Relaxed surfaces of ScLiTi2O6 (R3)

Miller indices refer to the conventional cell with roughly a = 5.1 Å, c = 14.0 Å. A slab's termination, or an adsorbate's site, needn't be the most stable one. Unless it was free, the lattice is the bulk crystal's, which may come from another functional.

A (10-14) slab (4 Li, 24 O, 4 Sc and 8 Ti atoms), relaxed in r2SCAN with the first 18 atoms held:
40
Lattice="5.0817 0 0 0 7.5258 0 0 0 25.6708" pbc="T T F"
O 0.888 3.148 10.898
O 4.36 7.125 10.887
Ti 0 1.286 11.221
Li 0 4.94 11.356
Ti 2.541 2.796 11.684
Sc 2.541 6.553 11.691
O 1.681 0.895 11.927
O 3.179 4.519 11.998
O 4.122 1.869 12.71
O 1.015 5.718 12.961
O 1.819 3.031 13.642
O 3.429 6.579 13.653
Ti 2.541 4.717 13.977
Li 2.541 0.846 14.112
Sc 0 2.459 14.446
Ti 0 6.227 14.439
O 4.221 4.326 14.683
O 0.638 0.424 14.754
O 1.02 6.338 7.542
O 1.839 3.732 8.151
O 3.392 7.211 8.159
Ti 2.398 5.468 8.465
Li 2.455 1.27 8.742
Ti 4.992 6.846 8.857
Sc 0.152 3.215 8.996
O 4.211 4.965 9.084
O 0.567 1.145 9.23
O 1.567 5.92 10.039
O 3.53 2.297 10.238
O 1.563 5.302 15.494
O 3.51 1.684 15.674
O 0.836 2.466 16.502
O 4.361 6.417 16.466
Li 4.861 4.197 16.627
Ti 0.015 0.683 16.836
Sc 2.582 5.901 17.08
Ti 2.641 2.172 17.17
O 1.63 0.156 17.528
O 3.041 3.939 17.531
O 3.973 1.227 18.138

A (01-15) slab (5 Li, 30 O, 5 Sc and 10 Ti atoms), relaxed in r2SCAN with the first 18 atoms held:
50
Lattice="5.0817 0 0 2.5408 8.7181 0 0 0 26.3479" pbc="T T F"
Ti 5.082 3.736 11.321
Sc 5.082 0.305 11.41
O 4.122 2.139 11.402
O 5.72 5.675 11.762
O 1.819 0.886 12.208
Li 2.541 6.15 12.365
Ti 2.541 2.818 12.607
O 3.556 4.381 12.593
O 6.762 8.206 13.106
O 5.97 3.452 13.19
Ti 2.541 0.033 13.7
Sc 5.082 5.321 13.789
O 4.122 7.155 13.781
O 3.179 1.973 14.14
O 1.819 5.902 14.586
Li 5.082 2.448 14.744
O 1.015 0.679 14.972
Ti 2.541 7.834 14.985
O 7.392 8.602 7.392
O 0.947 3.183 7.792
Li 5.27 5.07 7.917
Ti 5.08 1.618 8.098
O 4.259 6.741 8.409
O 3.459 2.164 8.559
Ti 2.657 7.492 8.808
O 6.76 5.831 8.889
Sc 2.442 3.865 9.023
O 0.75 0.748 9.528
O 4.378 4.533 9.832
Li 2.614 1.053 9.942
Ti 5.088 6.563 10.16
O 6.162 8.088 10.165
O 1.704 3.195 10.771
O 3.485 7.191 10.828
O 4.196 4.485 15.563
O 5.997 8.462 15.598
Sc 2.58 1.666 16.123
Ti 2.55 5.041 16.083
O 1.575 3.494 16.294
O 3.141 6.997 16.585
Li 4.984 7.544 16.917
O 4.394 2.138 16.971
Ti 5.029 4.042 17.536
O 6.018 5.756 17.536
O 1.792 0.725 17.736
O 3.463 4.874 18.049
Ti 5.322 1.289 18.361
Sc 2.432 6.633 18.422
O 5.543 3.056 18.982
O 7.176 8.469 19.071

A (01-12) slab (3 Li, 18 O, 3 Sc and 6 Ti atoms), relaxed in r2SCAN with the first 10 atoms held:
30
Lattice="5.0817 0 0 0 5.5511 0 0 0 24.8272" pbc="T T F"
O 3.179 1.358 11.186
O 4.221 4.221 11.316
Li 0 2.046 11.528
Ti 2.541 4.968 11.619
O 1.582 3.56 12.376
O 1.015 0.545 12.491
Sc 2.541 1.907 13.169
Ti 0 4.69 13.174
O 3.429 5.512 13.43
O 4.36 2.773 13.641
O 0.61 3.593 7.553
O 1.645 0.913 7.704
Li 2.346 4.532 7.806
Ti 0.203 1.895 8.057
O 4.074 0.391 8.574
O 3.49 2.935 8.764
Sc 5.035 4.334 9.337
Ti 2.631 1.453 9.352
O 0.854 2.238 9.76
O 1.81 5.043 9.964
O 0.669 4.586 14.969
O 1.632 1.893 15.072
Li 2.647 5.028 15.154
Ti 4.935 2.693 15.408
O 4.121 1.203 16.202
O 3.614 3.726 16.345
Ti 2.349 2.129 16.751
Sc 0.189 5.132 16.845
O 0.968 3.245 17.186
O 1.757 0.611 17.518

A (11-20) slab (5 Li, 30 O, 5 Sc and 10 Ti atoms), relaxed in r2SCAN with the first 16 atoms held:
50
Lattice="5.5511 0 0 0.8992 7.4719 0 0 0 27.0374" pbc="T T F"
O 1.358 4.388 11.588
O 5.512 6.632 11.838
O 2.871 1.957 11.965
O 0.335 1.842 12.532
O 4.221 4.518 12.631
O 2.773 6.843 12.769
Ti 1.743 1.085 13.491
Sc 4.233 2.635 13.491
Li 2.046 4.73 13.491
Ti 4.69 6.376 13.491
O 3.684 0.652 14.129
O 2.287 2.896 14.379
O 6.096 5.693 14.506
O 3.56 5.578 15.072
O 0.996 0.782 15.171
O 5.099 3.107 15.31
O 0.509 1.927 7.468
O 4.281 4.537 7.581
O 2.534 6.633 7.939
O 3.599 0.675 8.308
Sc 4.407 2.637 8.329
Ti 1.662 0.944 8.386
Li 1.84 4.801 8.36
Ti 4.334 6.101 8.437
O 2.378 2.845 9.25
O 5.973 5.72 9.447
O 0.984 0.797 10.134
O 3.528 5.549 10.072
O 5.139 3.072 10.198
Ti 1.544 2.631 10.864
Sc 1.86 6.381 10.946
Ti 5.033 4.778 10.97
Li 4.571 1.091 11.125
Li 4.438 0.962 15.997
Ti 1.438 2.64 16.017
Ti 4.993 4.843 15.96
Sc 1.998 6.362 16.194
O 1.345 4.376 16.675
O 2.962 1.871 16.915
O 5.584 6.62 16.941
O 4.009 4.563 17.493
O 0.544 2.022 17.864
O 2.812 6.851 18.032
Ti 2.246 1.363 18.5
Ti 4.668 6.304 18.51
Li 1.782 4.488 18.717
Sc 4.621 3.184 18.795
O 3.811 0.483 19.271
O 2.731 2.9 19.408
O 5.471 4.909 19.458
